Relaxed structures from a DFT study of interstitial Mg at the perfect basal screw dislocation in GaN (P63mc)

They can include metastable forms and reference structures, such as a clean host or a free molecule. Learned potentials proposed many of the starting structures, and made any amorphous part.

The defect in the dipole's cell (Ga288MgN288, charge +2), relaxed in r2SCAN:
577
Lattice="16.6421 -15.5336 1.5917 16.5744 15.5336 -1.592 0 0 12.7345" pbc="T T T"
N 23.271 7.442 -0.762
Ga 10.382 8.043 -0.575
Ga 21.437 8.106 -0.571
N 12.223 7.431 -0.451
N 21.44 10.051 -0.521
Ga 12.222 5.484 -0.411
Ga 17.731 5.522 -0.372
N 17.741 7.464 -0.438
Ga 15.9 8.095 -0.403
N 15.909 10.041 -0.382
Ga 12.235 10.648 -0.432
Ga 17.745 10.689 -0.398
N 15.904 4.863 -0.337
N 17.745 12.636 -0.311
Ga 15.91 13.268 -0.262
N 12.202 2.257 -0.199
N 17.72 2.272 -0.217
Ga 15.879 2.918 -0.186
N 15.932 -0.323 0.105
Ga 17.742 0.333 0.064
N 21.585 -0.36 0.172
Ga 12.232 0.314 0.164
N 3.861 2.283 0.226
Ga 29.749 2.911 0.209
N 17.77 -2.903 0.329
Ga 15.922 -2.275 0.292
N 26.044 2.214 0.341
N 12.243 -2.92 0.376
N 10.427 -0.324 0.365
Ga 21.459 -2.352 0.464
Ga 10.41 -2.266 0.516
N 10.4 -5.499 0.627
Ga 7.607 2.903 0.577
N 7.611 4.854 0.642
Ga 26.043 5.481 0.57
Ga 24.218 2.834 0.682
Ga 23.319 -4.9 0.775
N 23.313 -2.923 0.85
Ga 23.405 -0.216 0.846
N 24.204 4.794 0.826
Ga 24.203 8.097 0.812
Ga 6.702 -4.836 0.903
N 6.692 -2.886 0.948
N 27.042 -5.545 1.033
Ga 9.445 5.472 0.991
N 9.438 7.425 1
N 20.502 7.466 1.03
Ga 20.494 5.526 1.089
Ga 13.142 8.075 1.149
Ga 18.662 8.107 1.145
Ga 20.508 10.691 1.09
Ga 4.858 -2.261 1.169
Ga 27.062 -2.311 1.198
N 9.392 2.246 1.242
N 20.477 2.266 1.213
N 13.148 4.85 1.2
N 18.663 4.874 1.217
Ga 14.977 5.502 1.244
N 14.983 7.449 1.189
N 13.153 10.022 1.163
N 18.67 10.051 1.181
Ga 14.988 10.674 1.216
N 28.888 -2.938 1.279
Ga 6.644 0.357 1.322
Ga 18.639 2.933 1.34
N 14.993 12.622 1.315
Ga 18.666 13.276 1.288
N 27.105 -0.364 1.442
N 4.84 -0.312 1.399
N 14.964 2.264 1.419
Ga 13.127 2.906 1.381
N 32.553 -0.316 1.502
Ga 1.162 0.336 1.505
Ga 28.906 0.309 1.515
Ga 20.485 0.351 1.618
N 15.006 -13.26 1.744
N 18.691 -0.321 1.675
Ga 14.986 0.318 1.677
Ga 18.681 -12.606 1.769
N 13.172 -0.328 1.767
N 28.82 2.26 1.795
N 18.694 -10.654 1.927
Ga 15.009 -10.031 1.923
N 15.006 -2.913 1.897
Ga 13.164 -2.276 1.94
Ga 18.686 -2.278 1.916
Ga 9.442 0.318 1.948
Ga 4.795 2.932 1.858
Ga 26.99 2.9 1.924
N 13.17 -10.676 1.974
Ga 20.531 -10.02 2.023
N 15.002 -8.081 1.994
Ga 13.162 -7.45 2.046
Ga 18.689 -7.444 2.026
N 18.695 -5.488 2.015
Ga 15.002 -4.864 1.989
N 6.589 2.247 2.044
N 20.531 -8.067 2.129
N 13.167 -5.502 2.059
Ga 20.532 -4.874 2.12
N 9.463 -2.902 2.147
N 20.529 -2.907 2.068
N 26.981 4.844 2.13
N 9.458 -8.1 2.196
Ga 9.471 -4.849 2.229
Ga 6.663 5.486 2.227
Ga 24.245 -7.472 2.365
N 24.256 -5.508 2.384
Ga 23.271 5.5 2.427
N 23.27 7.445 2.415
N 7.634 -5.489 2.469
Ga 24.303 -2.41 2.515
Ga 7.641 -2.249 2.53
N 24.364 -0.458 2.472
N 23.177 2.251 2.487
Ga 26.117 -4.918 2.612
N 10.389 4.843 2.618
Ga 10.378 8.054 2.608
Ga 21.434 8.106 2.606
N 21.422 4.891 2.683
N 12.218 7.435 2.733
N 17.741 7.463 2.743
N 21.44 10.051 2.661
N 26.124 -2.969 2.75
N 3.927 -2.894 2.76
N 7.691 -0.309 2.754
Ga 10.374 2.899 2.833
Ga 21.371 2.967 2.765
N 15.901 4.864 2.845
Ga 12.221 5.487 2.772
Ga 17.728 5.521 2.803
Ga 15.899 8.095 2.78
N 15.909 10.042 2.803
Ga 12.229 10.653 2.751
Ga 17.744 10.69 2.784
Ga 29.803 -2.281 2.895
N 17.743 12.637 2.872
Ga 15.908 13.27 2.921
Ga 3.906 0.348 3.043
Ga 26.131 0.291 3.02
N 12.203 2.256 2.983
N 17.716 2.273 2.959
Ga 15.875 2.918 2.991
N 2.085 -0.309 3.07
N 29.819 -0.332 3.084
Ga 31.637 0.325 3.115
Ga 17.721 0.333 3.227
N 17.761 -13.252 3.34
Ga 15.93 -12.615 3.349
N 15.916 -0.324 3.285
N 21.396 -0.32 3.346
Ga 12.233 0.313 3.344
Ga 23.084 0.521 3.352
N 3.861 2.283 3.41
Ga 29.751 2.914 3.392
N 15.933 -10.665 3.504
Ga 17.77 -10.023 3.524
N 17.765 -2.904 3.513
Ga 15.918 -2.275 3.474
N 10.428 -0.324 3.546
N 26.014 2.234 3.517
N 21.461 -10.649 3.617
Ga 12.247 -10.035 3.585
N 12.233 -8.087 3.644
N 17.767 -8.071 3.611
Ga 15.924 -7.446 3.586
N 15.929 -5.493 3.585
Ga 17.763 -4.861 3.594
N 12.244 -2.919 3.557
Ga 21.463 -7.452 3.74
N 21.467 -5.491 3.732
Ga 12.24 -4.865 3.655
Ga 10.411 -2.266 3.698
Ga 21.473 -2.298 3.664
Ga 26.064 5.519 3.749
Ga 10.397 -7.443 3.77
N 10.401 -5.496 3.806
Ga 7.608 2.904 3.761
N 7.612 4.854 3.825
N 23.302 -8.089 3.932
Ga 24.252 2.981 3.92
Ga 23.31 -4.895 3.966
N 23.286 -2.932 4.044
N 24.215 4.888 4.012
Ga 24.203 8.105 3.991
Ga 6.702 -4.835 4.084
N 6.693 -2.885 4.13
N 27.033 -5.531 4.214
Ga 9.445 5.476 4.174
N 9.436 7.429 4.183
N 20.498 7.481 4.213
Ga 20.479 5.549 4.272
Ga 13.14 8.079 4.331
Ga 18.656 8.113 4.326
N 13.149 10.028 4.345
Ga 20.507 10.694 4.271
Ga 4.859 -2.26 4.351
Ga 27.053 -2.293 4.384
N 9.393 2.246 4.426
N 20.43 2.296 4.423
N 13.146 4.852 4.383
N 18.651 4.887 4.401
Ga 14.975 5.505 4.426
N 14.981 7.451 4.371
N 18.669 10.056 4.363
Ga 14.985 10.677 4.398
N 28.877 -2.931 4.46
Ga 6.645 0.357 4.505
Ga 18.596 2.95 4.529
N 14.985 12.626 4.498
Ga 18.667 13.278 4.47
N 4.842 -0.312 4.582
N 27.073 -0.342 4.582
N 14.962 2.266 4.602
Ga 13.125 2.908 4.564
N 32.549 -0.315 4.689
Ga 1.159 0.336 4.69
Ga 28.886 0.313 4.681
Ga 20.368 0.385 4.808
N 15.008 -13.259 4.928
N 18.622 -0.324 4.87
Ga 14.978 0.32 4.859
Ga 18.681 -12.605 4.954
N 13.166 -0.327 4.95
N 28.813 2.263 4.974
Ga 4.795 2.932 5.042
N 18.695 -10.653 5.112
Ga 15.011 -10.03 5.107
N 15.004 -2.913 5.08
Ga 13.162 -2.275 5.123
Ga 18.673 -2.281 5.102
Ga 9.444 0.318 5.131
Ga 26.991 2.909 5.105
N 13.172 -10.673 5.157
Ga 20.532 -10.018 5.208
N 15.002 -8.08 5.177
Ga 13.162 -7.448 5.229
Ga 18.69 -7.439 5.21
N 13.166 -5.5 5.243
N 18.696 -5.481 5.2
Ga 15.001 -4.863 5.172
N 6.59 2.247 5.227
N 20.531 -8.065 5.317
Ga 20.533 -4.858 5.303
N 9.465 -2.9 5.33
N 20.526 -2.883 5.254
N 26.983 4.853 5.307
N 9.465 -8.075 5.378
Ga 9.472 -4.847 5.411
Ga 6.662 5.487 5.409
Ga 24.244 -7.462 5.551
N 24.253 -5.499 5.57
N 24.443 -0.407 5.572
N 23.157 2.374 5.587
Ga 23.262 5.542 5.621
N 23.265 7.476 5.6
N 7.634 -5.483 5.65
Ga 24.287 -2.312 5.653
Ga 7.642 -2.248 5.713
Ga 26.106 -4.894 5.794
N 10.389 4.843 5.8
Ga 10.377 8.061 5.788
Ga 21.427 8.121 5.792
N 21.437 10.062 5.845
N 3.927 -2.892 5.942
N 26.105 -2.947 5.927
N 7.692 -0.308 5.938
N 21.411 4.932 5.867
N 12.217 7.438 5.915
N 17.739 7.471 5.927
Ga 12.224 10.66 5.934
Ga 23.01 0.544 6.025
Ga 10.374 2.9 6.017
Ga 21.333 3.022 5.953
N 15.897 4.868 6.029
Ga 12.22 5.49 5.955
Ga 17.721 5.531 5.99
Ga 15.896 8.099 5.962
N 15.908 10.045 5.984
Ga 17.743 10.693 5.966
Ga 29.793 -2.277 6.077
N 17.744 12.64 6.054
Ga 15.908 13.271 6.101
Ga 3.907 0.349 6.226
Ga 26.117 0.317 6.194
N 12.204 2.257 6.168
N 17.7 2.28 6.153
Ga 15.862 2.924 6.179
N 2.086 -0.308 6.252
N 29.791 -0.326 6.261
Ga 31.62 0.325 6.296
Ga 17.687 0.34 6.426
N 17.76 -13.251 6.524
Ga 15.93 -12.614 6.534
N 15.894 -0.324 6.475
N 21.392 -0.287 6.514
Ga 12.234 0.314 6.53
N 3.862 2.284 6.593
Ga 29.745 2.913 6.576
N 15.933 -10.664 6.688
Ga 17.77 -10.021 6.708
N 12.245 -2.916 6.742
N 17.758 -2.904 6.699
Ga 15.911 -2.275 6.659
N 10.429 -0.323 6.732
N 26.003 2.258 6.692
N 21.462 -10.65 6.799
Ga 12.251 -10.031 6.769
N 12.234 -8.083 6.828
N 17.766 -8.068 6.794
Ga 15.923 -7.445 6.77
N 15.927 -5.493 6.769
Ga 12.241 -4.861 6.839
Ga 17.76 -4.861 6.778
Ga 21.483 -2.289 6.844
Ga 21.468 -7.439 6.922
N 21.479 -5.471 6.912
Ga 10.411 -2.265 6.882
Ga 7.608 2.904 6.944
Ga 26.063 5.525 6.929
Ga 10.4 -7.431 6.957
N 10.402 -5.487 6.991
N 7.612 4.854 7.008
N 23.301 -8.09 7.113
Ga 23.323 -4.852 7.146
Ga 24.238 2.992 7.094
N 23.312 -2.868 7.23
N 24.213 4.904 7.182
Ga 24.204 8.114 7.179
Ga 6.702 -4.832 7.268
N 6.693 -2.882 7.314
N 27.03 -5.522 7.391
Ga 9.444 5.476 7.355
N 9.436 7.428 7.362
N 20.495 7.494 7.4
Ga 4.858 -2.259 7.535
Ga 20.473 5.566 7.467
Ga 13.141 8.079 7.513
Ga 18.653 8.12 7.513
N 13.152 10.027 7.522
N 18.666 10.061 7.547
Ga 20.506 10.698 7.458
N 28.866 -2.922 7.643
Ga 27.035 -2.286 7.561
N 9.393 2.246 7.61
N 20.425 2.308 7.602
N 13.147 4.853 7.566
N 18.649 4.895 7.585
Ga 14.975 5.507 7.613
N 14.982 7.453 7.556
Ga 14.987 10.678 7.58
Ga 6.645 0.357 7.689
Ga 18.59 2.96 7.718
N 14.991 12.626 7.678
Ga 18.665 13.278 7.654
N 4.842 -0.311 7.766
N 27.028 -0.331 7.775
N 14.961 2.268 7.793
Ga 13.124 2.908 7.751
N 32.548 -0.314 7.864
Ga 1.158 0.336 7.869
Ga 28.862 0.313 7.867
N 18.619 -0.323 8.048
Ga 20.351 0.398 8.004
N 15.002 -13.259 8.11
Ga 18.682 -12.605 8.137
N 13.167 -0.326 8.14
Ga 14.978 0.322 8.055
N 28.804 2.263 8.156
Ga 4.795 2.933 8.225
N 13.171 -10.674 8.341
N 18.695 -10.653 8.294
Ga 15.01 -10.03 8.291
N 15.003 -2.911 8.268
Ga 13.161 -2.274 8.31
Ga 18.673 -2.281 8.283
Ga 9.443 0.318 8.316
Ga 26.981 2.911 8.29
Ga 20.532 -10.018 8.388
N 15.002 -8.079 8.361
Ga 13.162 -7.446 8.414
Ga 18.69 -7.438 8.393
N 13.165 -5.498 8.427
N 18.697 -5.479 8.382
Ga 15 -4.862 8.357
N 20.527 -2.88 8.427
N 6.59 2.248 8.411
N 20.531 -8.064 8.493
Ga 20.534 -4.858 8.482
N 9.465 -2.897 8.515
N 26.98 4.855 8.488
N 9.465 -8.069 8.559
Ga 9.473 -4.843 8.597
Ga 22.993 0.508 8.604
Ga 6.663 5.486 8.591
Ga 24.244 -7.462 8.727
N 24.256 -5.499 8.744
N 23.176 2.383 8.702
N 7.634 -5.476 8.836
Ga 23.268 5.537 8.804
N 23.266 7.473 8.784
Ga 24.298 -2.298 8.887
Ga 7.641 -2.247 8.897
Ga 26.108 -4.894 8.977
N 10.389 4.844 8.983
N 21.416 4.928 9.046
Ga 10.381 8.049 8.966
Ga 21.429 8.12 8.981
N 21.437 10.062 9.03
N 3.926 -2.889 9.126
N 26.112 -2.947 9.118
N 7.692 -0.307 9.122
Ga 21.353 3.016 9.128
Ga 12.222 5.487 9.139
N 12.222 7.434 9.098
N 17.74 7.471 9.113
Ga 15.897 8.099 9.148
Ga 12.234 10.652 9.115
Ga 10.373 2.9 9.201
N 15.901 4.867 9.214
Ga 17.725 5.531 9.18
N 15.908 10.044 9.168
Ga 17.743 10.693 9.153
N 17.744 12.64 9.239
Ga 29.801 -2.276 9.254
N 24.39 -0.413 9.256
N 17.711 2.28 9.343
Ga 15.908 13.27 9.286
N 2.083 -0.307 9.434
N 29.804 -0.326 9.43
Ga 3.906 0.348 9.409
Ga 26.137 0.313 9.433
N 12.202 2.258 9.353
Ga 15.87 2.922 9.368
Ga 31.628 0.326 9.472
N 21.495 -0.258 9.638
Ga 17.716 0.341 9.626
N 17.759 -13.251 9.706
Ga 15.928 -12.614 9.715
N 15.916 -0.322 9.667
Ga 12.233 0.315 9.717
Ga 15.915 -2.274 9.845
N 3.861 2.283 9.776
Ga 29.744 2.914 9.756
N 15.932 -10.664 9.871
Ga 17.769 -10.022 9.891
N 12.244 -2.917 9.928
N 17.762 -2.9 9.884
N 10.428 -0.323 9.917
N 26.016 2.257 9.882
N 21.462 -10.648 9.982
Ga 12.248 -10.032 9.952
N 12.233 -8.083 10.011
N 17.767 -8.069 9.976
Ga 15.924 -7.445 9.954
N 15.929 -5.492 9.952
Ga 12.24 -4.863 10.024
Ga 17.762 -4.859 9.963
Ga 21.49 -2.285 10.007
Ga 21.464 -7.452 10.102
Ga 10.399 -7.435 10.144
N 21.47 -5.491 10.089
Ga 10.41 -2.265 10.068
Ga 7.607 2.904 10.128
Ga 26.057 5.507 10.114
N 10.401 -5.49 10.177
N 7.612 4.854 10.192
N 23.303 -8.09 10.294
Ga 23.313 -4.891 10.323
Ga 24.224 2.946 10.291
N 23.296 -2.934 10.413
N 24.211 4.874 10.357
Ga 24.203 8.1 10.367
Ga 6.702 -4.833 10.455
N 6.692 -2.883 10.499
Ga 9.445 5.474 10.539
N 9.44 7.427 10.547
N 27.041 -5.538 10.564
N 20.5 7.479 10.587
Ga 20.507 10.694 10.644
Ga 4.858 -2.26 10.719
Ga 27.07 -2.296 10.743
Ga 20.489 5.545 10.66
N 14.984 7.45 10.74
Ga 13.142 8.075 10.698
Ga 18.659 8.113 10.699
N 13.153 10.022 10.71
N 18.668 10.056 10.732
N 28.893 -2.933 10.823
N 9.392 2.247 10.794
N 20.455 2.3 10.772
N 13.149 4.851 10.75
N 18.659 4.887 10.769
Ga 14.977 5.504 10.797
Ga 14.988 10.675 10.766
Ga 18.666 13.277 10.838
N 4.841 -0.311 10.95
Ga 6.644 0.357 10.873
Ga 13.127 2.906 10.935
Ga 18.62 2.95 10.905
N 14.994 12.623 10.865
N 27.116 -0.347 10.959
N 32.546 -0.314 11.047
N 14.964 2.266 10.976
Ga 1.158 0.336 11.053
Mg 23.263 0.3 11.053
Ga 28.912 0.315 11.051
N 18.708 -0.316 11.236
Ga 14.984 0.321 11.239
Ga 20.469 0.397 11.163
N 15.002 -13.259 11.292
Ga 18.68 -12.606 11.32
N 13.171 -0.327 11.323
N 28.818 2.263 11.342
Ga 4.795 2.931 11.408
N 13.168 -10.674 11.524
N 18.694 -10.654 11.478
Ga 15.008 -10.031 11.475
N 15.002 -8.08 11.545
Ga 15.001 -4.864 11.541
N 15.005 -2.912 11.452
Ga 13.163 -2.275 11.494
Ga 18.686 -2.279 11.465
Ga 9.442 0.318 11.5
Ga 26.987 2.899 11.476
Ga 20.531 -10.021 11.573
Ga 13.161 -7.449 11.599
Ga 18.689 -7.442 11.577
N 13.166 -5.501 11.611
N 18.696 -5.484 11.565
N 20.53 -2.893 11.591
N 6.59 2.247 11.594
N 9.464 -8.082 11.744
N 20.531 -8.067 11.679
Ga 20.533 -4.87 11.656
N 9.463 -2.902 11.699
N 26.976 4.843 11.677
Ga 9.471 -4.849 11.783
Ga 6.662 5.484 11.776
Ga 24.246 -7.471 11.912
N 24.263 -5.508 11.93
N 23.23 2.246 11.873
N 7.633 -5.485 12.022
Ga 24.36 -2.423 12.014
Ga 23.275 5.492 11.994
Ga 7.641 -2.248 12.082
Ga 26.133 -4.936 12.159
N 24.558 -0.535 12.222
N 10.389 4.843 12.168
N 21.431 4.878 12.23
N 26.169 -3.007 12.293
N 3.926 -2.892 12.311
N 7.691 -0.308 12.306
Ga 21.45 2.935 12.297
Ga 29.804 -2.281 12.444
Ga 10.373 2.899 12.384
N 2.084 -0.308 12.618
N 29.813 -0.33 12.631
Ga 3.906 0.348 12.593
Ga 26.216 0.274 12.596
Ga 31.635 0.324 12.664
N 17.758 -13.252 12.89
Ga 15.927 -12.615 12.898
N 15.931 -10.665 13.054
Ga 12.244 -10.037 13.138
Ga 17.768 -10.024 13.074
Ga 15.924 -7.446 13.137
N 15.93 -5.493 13.135
Ga 17.765 -4.861 13.146
N 21.462 -10.65 13.166
N 12.232 -8.088 13.196
N 17.766 -8.072 13.16
Ga 12.239 -4.867 13.207
Ga 21.464 -7.451 13.287
Ga 10.395 -7.448 13.329
N 21.471 -5.485 13.275
N 23.302 -8.091 13.479
